Relaxed point defects in ZnSiAs2 (I-42d)

Each is one defect in a periodic cell, named by the atoms that it adds and removes. Nearby atoms may have rearranged, and its site needn't be the most stable one. Unless it was free, the lattice is the bulk crystal's, which may come from another functional.

One interstitial H atom (As24HSi12Zn12, charge +1), relaxed in HSE06:
49
Lattice="2.8028 -8.4085 -5.4627 2.8028 8.4085 -5.4627 8.4085 -2.8028 5.4627" pbc="T T T"
Zn 5.603 -2.82 -8.241
Si 8.476 -0.07 -8.178
Zn 5.212 3.047 -7.952
As 4.195 -4.294 -6.865
As 7.001 -1.341 -6.862
As 4.141 1.245 -6.817
Si 5.687 -5.575 -5.585
Zn 8.41 -2.819 -5.492
Si 5.623 -0.013 -5.492
Si 11.179 -0.002 -5.491
As 4.458 -7.152 -4.273
As 6.919 -4.208 -4.123
As 12.504 -4.229 -4.118
As 4.283 -1.393 -4.132
As 9.877 -1.405 -4.127
As 6.932 1.395 -4.137
As 4.281 4.195 -4.138
H 4.015 -6.046 -3.306
Zn 8.414 -5.612 -2.778
Si 5.585 -2.806 -2.784
Si 11.173 -2.829 -2.781
Zn 2.792 0.005 -2.777
Zn 8.399 -0.013 -2.762
Si 5.625 2.807 -2.794
As 9.782 -9.701 -1.398
As 7.007 -7.074 -1.392
As 4.189 -4.108 -1.379
As 9.788 -4.133 -1.399
As 1.382 -1.461 -1.391
As 6.988 -1.498 -1.408
As 4.24 1.471 -1.445
As 9.804 1.478 -1.405
As 7.002 4.115 -1.398
Zn 5.597 -5.607 -0.02
Zn 11.231 -5.582 -0.045
Si 2.774 -2.789 -0.025
Si 8.389 -2.808 -0.046
Zn 5.62 0.003 -0.037
Zn 11.178 -0.01 -0.009
Si 8.398 2.787 -0.047
Zn 11.11 5.59 -0.048
As 9.663 -6.932 1.289
As 7.057 -4.178 1.329
As 4.139 -1.418 1.32
As 9.699 -1.413 1.335
As 7.087 1.399 1.332
Si 8.361 -5.566 2.698
Zn 5.596 -2.805 2.714
Si 8.398 -0.005 2.69

One interstitial H atom (As24HSi12Zn12, atomic moments summing to 0.4 μB), relaxed in HSE06:
49
Lattice="2.8028 -8.4085 -5.4627 2.8028 8.4085 -5.4627 8.4085 -2.8028 5.4627" pbc="T T T"
Zn 5.604 -2.812 -8.23
Zn 5.3 3.028 -7.981
As 4.185 -4.278 -6.855
As 7.007 -1.332 -6.855
As 4.154 1.268 -6.812
Si 5.674 -5.584 -5.573
Zn 8.4 -2.824 -5.479
Si 5.616 -0.011 -5.492
As 4.54 -7.273 -4.398
As 6.91 -4.212 -4.104
As 12.507 -4.222 -4.12
As 4.283 -1.387 -4.12
As 9.886 -1.406 -4.123
As 6.938 1.397 -4.142
As 4.295 4.217 -4.132
H 3.692 -6.201 -3.528
Zn 8.417 -5.605 -2.764
Si 5.584 -2.804 -2.766
Si 11.187 -2.82 -2.765
Zn 2.793 0.019 -2.773
Zn 8.405 -0.007 -2.762
Si 5.623 2.805 -2.797
Si 5.672 -8.444 -2.721
Zn 8.395 5.61 -2.732
As 9.793 -9.704 -1.381
As 7.019 -7.066 -1.374
As 4.193 -4.097 -1.358
As 9.794 -4.123 -1.383
As 1.398 -1.475 -1.411
As 6.991 -1.485 -1.399
As 4.238 1.477 -1.432
As 9.808 1.492 -1.405
As 6.996 4.112 -1.387
Zn 11.132 5.549 -0.083
Si 8.399 -8.404 -0.017
Zn 5.606 -5.589 -0.017
Zn 11.217 -5.586 -0.02
Si 2.797 -2.769 -0.02
Si 8.385 -2.798 -0.034
Zn 5.606 0.006 -0.021
Zn 11.202 0.015 -0.017
Si 8.398 2.789 -0.041
As 9.669 -6.94 1.33
As 9.707 -1.392 1.332
As 7.087 1.402 1.339
As 7.047 -4.158 1.352
As 4.148 -1.405 1.354
Si 8.372 -5.563 2.687
Si 8.396 0.001 2.701

One interstitial H atom (As24HSi12Zn12, charge -1), relaxed in HSE06:
49
Lattice="2.8028 -8.4085 -5.4627 2.8028 8.4085 -5.4627 8.4085 -2.8028 5.4627" pbc="T T T"
Si 8.087 -0.323 -8.512
Zn 5.606 -2.767 -8.139
As 4.191 -4.266 -6.821
As 4.229 1.326 -6.803
As 6.979 -1.354 -6.69
Zn 2.815 -8.348 -5.484
Si 5.62 -5.548 -5.457
Zn 2.804 -2.772 -5.434
Zn 8.441 -2.795 -5.377
Si 5.613 0.015 -5.408
Zn 2.839 2.836 -5.442
As 4.26 -6.911 -4.146
As 12.562 -4.157 -4.083
As 4.287 -1.379 -4.05
As 9.947 -1.367 -4.083
As 6.939 1.438 -4.074
As 4.319 4.251 -4.06
As 6.953 -4.203 -4.049
H 4.356 7.219 -3.934
Zn 2.805 -5.573 -2.727
Si 5.618 -2.797 -2.712
Si 11.229 -2.786 -2.716
Zn 2.805 0.034 -2.697
Zn 8.44 0.019 -2.741
Si 5.628 2.835 -2.713
Zn 8.339 -5.676 -2.617
As 6.875 -7.25 -1.469
As 9.793 -9.693 -1.378
As 4.228 -4.133 -1.352
As 9.806 -4.113 -1.363
As 7.039 -1.466 -1.367
As 1.429 -1.474 -1.341
As 4.219 1.527 -1.345
As 9.831 1.514 -1.35
As 7.028 4.155 -1.338
Si 8.372 -8.343 -0.058
Zn 5.677 -5.666 -0.056
Si 2.864 -2.786 0.011
Si 8.425 -2.789 0.009
Zn 5.663 0.054 -0.001
Si 8.436 2.84 0.023
As 4.24 -1.414 1.326
As 9.724 -6.998 1.366
As 7.109 -4.213 1.361
As 9.741 -1.373 1.376
As 7.11 1.456 1.397
Si 8.443 -5.587 2.735
Zn 5.647 -2.809 2.728
Si 8.407 0.015 2.735
